Relaxed surfaces of TeS12Mg13 (C2/m)

Miller indices refer to the conventional cell with roughly a = 12.3 Å, b = 3.7 Å, c = 21.5 Å, beta = 105.1°. A slab's termination, or an adsorbate's site, needn't be the most stable one. Unless it was free, the lattice is the bulk crystal's, which may come from another functional.

A (001) slab (13 Mg, 12 S and 1 Te atoms), relaxed in r2SCAN with the first 14 atoms held:
26
Lattice="3.7228 0 0 -1.8614 6.1632 0 0 0 34.012" pbc="T T F"
Mg 0 1.124 11.804
S 0 5.612 12.586
Mg 1.861 3.935 13.364
S 0 2.25 14.138
Mg 1.861 0.567 14.92
S 1.861 5.048 15.704
Mg 0 3.366 16.481
S 1.861 1.684 17.258
Mg 0 0.002 18.042
S 0 4.482 18.824
Mg 1.861 2.798 19.598
S 0 1.121 20.376
Mg 0 5.609 21.157
S 1.861 3.911 21.942
Mg 1.861 4.907 7.2
S 0 3.327 7.875
Mg 1.861 1.765 8.75
S 0 0.051 9.386
Mg 0 4.477 10.242
S 1.861 2.825 11.014
Mg 0 2.269 22.763
S 1.861 0.535 23.483
Mg 1.861 5.05 24.401
S 0 3.359 25.036
Mg 1.861 1.807 25.683
Te 0 0.015 27.134

A (311) slab (52 Mg, 48 S and 4 Te atoms), relaxed in r2SCAN with the first 52 atoms held:
104
Lattice="8.3167 0 0 1.6459 21.7413 0 0 0 22.5689" pbc="T T F"
Mg 6.522 3.525 9.792
S 4.137 4.306 9.915
Mg 1.66 5.204 9.913
S 7.474 5.988 9.922
Mg 4.985 6.784 9.941
S 2.487 7.617 9.94
Mg 8.296 8.438 9.933
S 5.804 9.26 9.942
S 5.815 0.654 10.022
Te 0.818 2.48 9.968
Mg 3.312 10.078 9.951
S 9.131 10.891 9.956
Mg 6.633 11.712 9.959
S 4.137 12.535 9.963
Mg 1.641 13.351 9.968
S 7.461 14.167 9.974
Mg 4.965 14.989 9.978
S 2.468 15.81 9.981
Mg 8.286 16.623 9.986
S 5.794 17.442 9.995
Mg 3.303 18.264 10.004
S 9.112 19.084 9.997
Mg 6.613 19.917 9.996
S 4.125 20.713 10.015
Mg 9.938 21.498 10.024
Mg 3.43 1.435 10.145
Mg 4.023 4.352 12.424
S 1.638 5.133 12.547
Mg 7.477 6.031 12.545
Te 6.635 3.307 12.6
S 4.974 6.815 12.554
Mg 2.485 7.611 12.573
S 8.304 8.444 12.572
Mg 5.796 9.264 12.565
S 3.305 10.086 12.574
Mg 9.129 10.905 12.583
S 6.631 11.718 12.588
Mg 4.134 12.539 12.591
S 1.637 13.361 12.595
Mg 7.458 14.177 12.6
S 4.962 14.993 12.606
Mg 2.465 15.816 12.61
S 8.285 16.637 12.613
Mg 5.787 17.45 12.618
S 3.294 18.269 12.627
Mg 9.12 19.09 12.636
S 6.612 19.911 12.629
Mg 4.114 20.744 12.628
S 9.942 21.54 12.647
Mg 5.793 0.583 12.656
S 3.315 1.481 12.654
Mg 0.931 2.261 12.777
Te 3.356 1.611 6.747
Mg 0.737 2.725 7.226
S 6.661 3.505 7.251
S 1.666 5.177 7.26
S 4.983 6.8 7.286
S 8.302 8.449 7.28
S 3.313 10.082 7.294
S 6.632 11.726 7.302
S 1.64 13.357 7.312
S 4.959 14.998 7.32
S 8.285 16.628 7.33
S 3.278 18.26 7.344
S 9.891 21.535 7.35
Mg 4.163 4.367 7.383
Mg 7.484 5.971 7.43
Mg 2.482 7.634 7.435
Mg 5.81 9.269 7.449
S 6.582 19.869 7.375
Mg 5.881 0.502 7.512
Mg 9.128 10.905 7.459
Mg 4.136 12.543 7.468
Mg 7.458 14.18 7.477
Mg 2.456 15.811 7.487
Mg 5.784 17.438 7.501
Mg 9.091 19.094 7.493
Mg 4.049 20.68 7.48
Mg 1.572 5.285 15.057
Mg 5.05 6.848 15.088
Mg 8.324 8.434 15.076
Mg 3.315 10.09 15.068
Mg 6.643 11.717 15.082
Mg 1.641 13.348 15.092
Mg 4.962 14.985 15.101
Mg 8.287 16.623 15.11
Mg 3.288 18.26 15.12
Mg 6.617 19.894 15.134
Mg 9.932 21.557 15.139
Mg 3.29 1.42 15.186
S 7.524 5.993 15.219
S 2.517 7.659 15.194
S 5.821 9.268 15.225
S 9.131 10.9 15.239
S 4.14 12.53 15.249
S 5.787 0.61 15.309
S 0.792 2.282 15.318
Mg 6.716 3.062 15.343
S 7.459 14.171 15.257
S 2.466 15.802 15.267
S 5.786 17.446 15.275
S 9.114 19.079 15.288
S 4.116 20.728 15.283
Te 4.097 4.176 15.822

A (10-4) slab (52 Mg, 48 S and 4 Te atoms), relaxed in r2SCAN with the first 52 atoms held:
104
Lattice="3.7228 0 0 0 48.3834 0 0 0 22.6622" pbc="T T F"
Mg 1.861 13.247 9.849
Mg 1.861 16.799 9.802
S 0 14.935 9.866
S 0 18.646 9.854
Mg 1.861 20.48 9.89
S 0 22.343 9.893
Mg 1.861 24.213 9.912
S 0 26.061 9.924
Mg 1.861 27.91 9.94
Te 0 11.136 10.01
S 0 29.763 9.963
Mg 1.861 31.62 9.978
S 0 33.475 9.991
Mg 1.861 35.328 10.01
S 0 37.18 10.029
Mg 1.861 39.036 10.042
Mg 1.861 1.793 10.13
S 0 40.892 10.057
Mg 1.861 42.746 10.08
S 0 44.594 10.096
Mg 1.861 46.443 10.108
S 0 48.313 10.127
S 0 3.626 10.166
Mg 1.861 5.474 10.218
S 0 7.338 10.154
Mg 1.861 9.025 10.171
Mg 0 22.367 12.444
Mg 0 18.816 12.492
S 1.861 20.503 12.508
S 1.861 24.215 12.496
Mg 0 26.048 12.532
S 1.861 27.911 12.535
Mg 0 29.781 12.554
S 1.861 31.629 12.567
Mg 0 33.478 12.582
S 1.861 35.332 12.605
Mg 0 37.188 12.62
S 1.861 39.043 12.633
S 1.861 1.779 12.738
Te 1.861 16.704 12.652
Mg 0 40.896 12.652
S 1.861 42.749 12.671
Mg 0 44.604 12.684
S 1.861 46.46 12.699
Mg 0 48.314 12.722
Mg 0 3.628 12.75
S 1.861 5.498 12.769
Mg 0 7.361 12.772
S 1.861 9.194 12.808
S 1.861 12.906 12.796
Mg 0 14.593 12.813
Mg 0 11.042 12.86
Te 1.861 5.496 7.118
S 1.861 13.08 7.141
S 1.861 16.797 7.206
S 1.861 20.521 7.229
S 1.861 9.327 7.278
Mg 0 11.212 7.274
S 1.861 24.224 7.272
S 1.861 27.938 7.295
S 1.861 31.645 7.332
Mg 0 14.915 7.355
Mg 0 18.667 7.371
Mg 0 22.369 7.399
Mg 0 26.083 7.441
S 1.861 35.349 7.364
S 1.861 39.048 7.398
S 1.861 42.739 7.429
S 1.861 1.659 7.509
Mg 0 7.625 7.491
Mg 0 29.788 7.476
Mg 0 33.492 7.505
Mg 0 37.193 7.542
S 1.861 46.408 7.463
Mg 0 3.422 7.616
Mg 0 40.888 7.573
Mg 0 44.566 7.607
Mg 0 48.217 7.651
Mg 1.861 24.419 15.046
Mg 1.861 28.007 15.011
Mg 1.861 31.658 15.055
Mg 1.861 35.336 15.089
Mg 1.861 39.031 15.121
Mg 1.861 1.757 15.221
Mg 1.861 20.216 15.171
S 0 26.182 15.153
S 0 29.816 15.199
S 0 33.484 15.233
Mg 1.861 42.732 15.157
Mg 1.861 46.435 15.187
Mg 1.861 5.472 15.263
Mg 1.861 9.174 15.291
Mg 1.861 12.926 15.307
S 0 37.176 15.264
S 0 40.875 15.298
S 0 44.579 15.33
S 0 3.616 15.391
S 0 7.32 15.433
Mg 1.861 16.629 15.388
S 0 18.513 15.384
S 0 48.286 15.367
S 0 11.044 15.456
S 0 14.761 15.521
Te 0 22.345 15.544
